Relaxed surfaces of ThNiBC (P4/nmm)

Miller indices refer to the conventional cell with roughly a = 3.7 Å, c = 7.5 Å. A slab's termination, or an adsorbate's site, needn't be the most stable one. Unless it was free, the lattice is the bulk crystal's, which may come from another functional.

A (111) slab (6 B, 6 C, 6 Ni and 6 Th atoms), relaxed in RPBE:
24
Lattice="5.3708 0 0 2.6854 7.9664 0 0 0 22.501" pbc="T T F"
B 2.685 7.631 8.106
Th 2.685 0.848 8.322
C 5.371 1.134 8.285
Ni 3.924 6.166 8.87
Ni 6.817 6.166 8.87
C 2.685 3.165 9.091
Th 5.371 3.465 9.178
B 2.685 4.607 9.613
B 5.371 6.654 10.29
Th 5.371 0.006 10.853
C 2.685 0.153 10.853
Ni 4.009 5.251 11.25
Ni 6.732 5.251 11.25
C 5.371 2.382 11.648
Th 2.685 2.529 11.648
B 5.371 3.848 12.211
B 2.685 5.895 12.888
Th 5.371 7.037 13.323
C 2.685 7.336 13.41
Ni 3.924 4.335 13.631
Ni 6.817 4.335 13.631
C 2.685 1.401 14.216
Th 5.371 1.687 14.179
B 2.685 2.87 14.395

A (111) slab with N added as an adsorbate (6 B, 6 C, 1 N, 6 Ni and 6 Th atoms), relaxed in RPBE with the first 13 atoms held:
25
Lattice="5.3708 0 0 2.6854 7.9664 0 0 0 22.501" pbc="T T F"
B 2.685 7.631 6.856
C 5.371 1.134 7.035
Th 2.685 0.848 7.072
Ni 3.924 6.166 7.62
Ni 6.817 6.166 7.62
C 2.685 3.165 7.841
Th 5.371 3.465 7.928
B 2.685 4.607 8.363
B 5.371 6.654 9.04
Th 5.371 0.006 9.603
C 2.685 0.153 9.603
Ni 4.009 5.251 10
Ni 6.732 5.251 10
C 5.388 2.375 10.397
Th 2.686 2.518 10.443
B 5.328 3.83 10.936
B 2.665 5.907 11.627
Th 5.39 7.042 12.051
C 2.727 7.344 12.124
Ni 3.856 4.329 12.319
Ni 6.7 4.46 12.397
C 2.853 1.334 12.867
Th 5.384 1.71 13.016
B 2.564 2.736 13.361
N 1.45 3.367 13.929

A (111) slab with N added as an adsorbate (6 B, 6 C, 1 N, 6 Ni and 6 Th atoms), relaxed in RPBE with the first 13 atoms held:
25
Lattice="5.3708 0 0 2.6854 7.9664 0 0 0 22.501" pbc="T T F"
B 2.685 7.631 6.856
C 5.371 1.134 7.035
Th 2.685 0.848 7.072
Ni 3.924 6.166 7.62
Ni 6.817 6.166 7.62
C 2.685 3.165 7.841
Th 5.371 3.465 7.928
B 2.685 4.607 8.363
B 5.371 6.654 9.04
Th 5.371 0.006 9.603
C 2.685 0.153 9.603
Ni 4.009 5.251 10
Ni 6.732 5.251 10
C 5.369 2.393 10.457
Th 2.685 2.529 10.457
B 5.372 3.867 11.009
B 2.685 5.923 11.547
Th 5.37 6.998 12.049
C 2.687 7.341 12.123
Ni 3.925 4.46 12.434
Ni 6.822 4.457 12.438
Th 5.367 1.61 12.925
C 2.682 1.289 12.97
B 2.684 2.683 13.434
N 2.692 3.98 13.866

A (111) slab with O added as an adsorbate (6 B, 6 C, 6 Ni, 1 O and 6 Th atoms), relaxed in RPBE with the first 13 atoms held:
25
Lattice="5.3708 0 0 2.6854 7.9664 0 0 0 22.501" pbc="T T F"
B 2.685 7.631 6.856
C 5.371 1.134 7.035
Th 2.685 0.848 7.072
Ni 3.924 6.166 7.62
Ni 6.817 6.166 7.62
C 2.685 3.165 7.841
Th 5.371 3.465 7.928
B 2.685 4.607 8.363
B 5.371 6.654 9.04
Th 5.371 0.006 9.603
C 2.685 0.153 9.603
Ni 4.009 5.251 10
Ni 6.732 5.251 10
C 5.388 2.378 10.401
Th 2.688 2.523 10.433
B 5.336 3.836 10.939
B 2.683 5.906 11.628
Th 5.375 7.069 12.059
C 2.658 7.342 12.146
Ni 3.848 4.317 12.325
Ni 6.696 4.452 12.4
C 2.752 1.373 12.842
Th 5.371 1.727 12.984
B 2.614 2.835 13.313
O 1.5 3.318 14.039
